Relaxed structures: P42/mnm GeO2(100) on Ama2 Sr2GeSe4(010)

6 cells of GeO2(100) on 1 of Sr2GeSe4(010), with [01-2] along [001]; the film is strained by +5.0% and −3.9% in the plane and −0.4% along its normal. The learned potential PET-MAD placed the film on the substrate, for up to three pairs of terminations. DFT then relaxed up to 6 Å on each side of the interface, with the rest of the substrate held and the rest of the film rigid, and the same atoms of each slab alone.

The strained slab of P42/mnm GeO2(100) alone (48 Ge and 96 O atoms), relaxed in r2SCAN+rVV10:
144
Lattice="7.4389 0 0 0 10.2944 0 0 0 30.72" pbc="T T F"
O 5.969 1.037 6.714
O 3.49 2.752 6.714
O 1.01 4.468 6.714
O 5.97 6.184 6.714
O 3.49 7.9 6.714
O 1.011 9.616 6.713
Ge 0.074 0.583 7.658
Ge 5.034 2.299 7.658
Ge 2.554 4.014 7.658
Ge 0.075 5.73 7.658
Ge 5.034 7.446 7.658
Ge 2.554 9.162 7.659
O 2.058 0.537 8.442
O 7.017 2.252 8.443
O 4.537 3.967 8.443
O 2.058 5.683 8.443
O 7.017 7.398 8.443
O 4.538 9.115 8.443
O 4.468 1.34 9.081
O 1.987 3.055 9.08
O 6.947 4.772 9.081
O 4.467 6.487 9.081
O 1.986 8.202 9.08
O 6.946 9.918 9.081
Ge 2.72 1.452 9.883
Ge 0.24 3.168 9.883
Ge 5.199 4.884 9.883
Ge 2.72 6.6 9.883
Ge 0.24 8.315 9.883
Ge 5.199 10.031 9.884
O 0.988 1.622 10.715
O 5.947 3.337 10.714
O 3.468 5.054 10.715
O 0.988 6.769 10.714
O 5.947 8.484 10.714
O 3.468 10.201 10.716
O 5.941 0.767 11.237
O 3.462 2.483 11.236
O 0.982 4.199 11.237
O 5.941 5.915 11.236
O 3.462 7.63 11.236
O 0.981 9.345 11.237
Ge 0.238 0.593 12.072
Ge 5.197 2.309 12.072
Ge 2.718 4.024 12.072
Ge 0.238 5.74 12.072
Ge 5.197 7.456 12.072
Ge 2.718 9.171 12.072
O 1.962 0.402 12.929
O 6.921 2.118 12.929
O 4.442 3.834 12.929
O 1.962 5.549 12.929
O 6.921 7.265 12.929
O 4.442 8.981 12.929
O 4.443 1.26 13.408
O 1.963 2.976 13.408
O 6.922 4.691 13.408
O 4.443 6.407 13.408
O 1.963 8.123 13.408
O 6.922 9.838 13.408
Ge 2.718 1.452 14.263
Ge 0.238 3.168 14.263
Ge 5.198 4.884 14.263
Ge 2.718 6.6 14.263
Ge 0.238 8.315 14.263
Ge 5.198 10.031 14.263
O 0.995 1.64 15.119
O 5.954 3.356 15.119
O 3.474 5.072 15.119
O 0.995 6.788 15.119
O 5.954 8.503 15.119
O 3.474 10.219 15.119
O 5.953 0.781 15.601
O 3.473 2.497 15.601
O 0.994 4.213 15.601
O 5.953 5.928 15.601
O 3.473 7.644 15.601
O 0.994 9.36 15.601
Ge 0.238 0.593 16.455
Ge 5.197 2.309 16.455
Ge 2.718 4.024 16.455
Ge 0.238 5.74 16.455
Ge 5.197 7.456 16.455
Ge 2.718 9.171 16.455
O 1.962 0.402 17.311
O 6.921 2.118 17.311
O 4.442 3.834 17.311
O 1.962 5.549 17.311
O 6.921 7.265 17.311
O 4.442 8.981 17.311
O 4.443 1.26 17.791
O 1.963 2.976 17.791
O 6.922 4.691 17.791
O 4.443 6.407 17.791
O 1.963 8.123 17.791
O 6.922 9.838 17.791
Ge 2.718 1.452 18.646
Ge 0.238 3.168 18.646
Ge 5.198 4.884 18.646
Ge 2.718 6.6 18.646
Ge 0.238 8.315 18.646
Ge 5.198 10.031 18.646
O 0.982 1.625 19.482
O 5.941 3.341 19.482
O 3.461 5.057 19.482
O 0.982 6.772 19.482
O 5.941 8.488 19.482
O 3.461 10.204 19.482
O 5.947 0.764 20.004
O 3.467 2.48 20.004
O 0.988 4.196 20.004
O 5.947 5.911 20.004
O 3.467 7.627 20.004
O 0.988 9.343 20.004
Ge 0.237 0.595 20.836
Ge 5.197 2.311 20.836
Ge 2.717 4.026 20.836
Ge 0.237 5.742 20.836
Ge 5.197 7.458 20.836
Ge 2.717 9.174 20.836
O 1.984 0.479 21.639
O 6.943 2.195 21.639
O 4.463 3.91 21.639
O 1.984 5.626 21.639
O 6.943 7.342 21.639
O 4.463 9.058 21.639
O 4.532 1.39 22.274
O 2.052 3.106 22.274
O 7.011 4.822 22.274
O 4.532 6.537 22.274
O 2.052 8.253 22.274
O 7.011 9.969 22.274
Ge 2.552 1.438 23.061
Ge 0.073 3.154 23.061
Ge 5.032 4.87 23.061
Ge 2.552 6.585 23.061
Ge 0.073 8.301 23.061
Ge 5.032 10.017 23.061
O 3.488 0.176 24.007
O 1.008 1.891 24.007
O 5.967 3.607 24.007
O 3.488 5.323 24.007
O 1.008 7.039 24.007
O 5.967 8.754 24.007
